Relaxed crystal structures

Al2SeS2 (I41md), relaxed in HSE06+D3:
{"group": "I4_1md", "cell": {"a": 6.736, "c": 10.163}, "sites": [["Al", "8b", 0, 0.226, 0], ["Se", "4a", 0, 0, 0.6105], ["S", "8b", 0, 0.2503, 0.2211]]}

HgAl2S4 (I-4), relaxed in HSE06+D3:
{"group": "I-4", "cell": {"a": 5.47, "c": 10.098}, "sites": [["Hg", "2a", 0, 0, 0], ["Al", "2b", 0, 0, 0.5], ["Al", "2c", 0, 0.5, 0.25], ["S", "8g", 0.272, 0.2725, 0.1378]]}

Al2Se3 (Cc), relaxed in HSE06+D3:
{"group": "Cc", "cell": {"a": 11.509, "b": 6.624, "c": 7.264, "beta": 121.13}, "sites": [["Al", "4a", 0, 0.0682, 0], ["Al", "4a", 0.3417, 0.0963, 0.0115], ["Se", "4a", 0.1387, 0.1008, 0.3888], ["Se", "4a", 0.4783, 0.0793, 0.3981], ["Se", "4a", 0.7917, 0.0815, 0.3745]]}

InAlS3 (Cc), relaxed in HSE06+D3:
{"group": "Cc", "cell": {"a": 11.379, "b": 6.595, "c": 7.149, "beta": 121.22}, "sites": [["Al", "4a", 0, 0.0733, 0], ["In", "4a", 0.3449, 0.1096, 0.0058], ["S", "4a", 0.1275, 0.082, 0.3761], ["S", "4a", 0.4891, 0.0952, 0.4073], ["S", "4a", 0.798, 0.065, 0.3419]]}

InAlS3 (Cc), relaxed in HSE06+D3:
{"group": "Cc", "cell": {"a": 6.59, "b": 11.219, "c": 6.625, "beta": 112.05}, "sites": [["In", "4a", 0, 0.4093, 0], ["Al", "4a", -0.0284, 0.7547, 0.0021], ["S", "4a", 0.3329, 0.0883, 0.0974], ["S", "4a", 0.3884, 0.4115, 0.1474], ["S", "4a", 0.3453, 0.7359, 0.1296]]}

InAlS3 (Cc), relaxed in HSE06+D3:
{"group": "Cc", "cell": {"a": 11.383, "b": 6.511, "c": 6.146, "beta": 90.48}, "sites": [["In", "4a", 0.3333, 0.1829, 0], ["Al", "4a", 0.648, 0.1703, -0.0084], ["S", "4a", 0.3237, 0.1895, 0.4035], ["S", "4a", 0.6483, 0.1574, 0.3642], ["S", "4a", 0.0026, 0.157, 0.3538]]}

NaAlSe2 (I4/mcm), relaxed in HSE06+D3:
{"group": "I4/mcm", "cell": {"a": 7.384, "c": 6.231}, "sites": [["Na", "4a", 0, 0, 0.25], ["Al", "4b", 0, 0.5, 0.25], ["Se", "8h", 0.1736, 0.6736, 0]]}

GaAlSeS2 (Imm2), relaxed in HSE06+D3:
{"group": "Imm2", "cell": {"a": 6.743, "b": 6.794, "c": 10.204}, "sites": [["Ga", "4d", 0, 0.2305, 0], ["Al", "4c", 0.2748, 0, 0.7529], ["S", "4d", 0, 0.2519, 0.223], ["S", "4c", 0.251, 0, 0.9726], ["Se", "2a", 0, 0, 0.6146], ["Se", "2b", 0, 0.5, 0.857]]}

InAlS3 (P21), relaxed in HSE06+D3:
{"group": "P2_1", "cell": {"a": 6.562, "b": 6.131, "c": 6.611, "beta": 121.15}, "sites": [["In", "2a", 0.5304, 0, 0.8232], ["Al", "2a", 0.8424, -0.0064, 0.5088], ["S", "2a", 0.5009, 0.4047, 0.827], ["S", "2a", 0.8517, 0.3656, 0.5237], ["S", "2a", 0.1393, 0.3502, 0.1816]]}
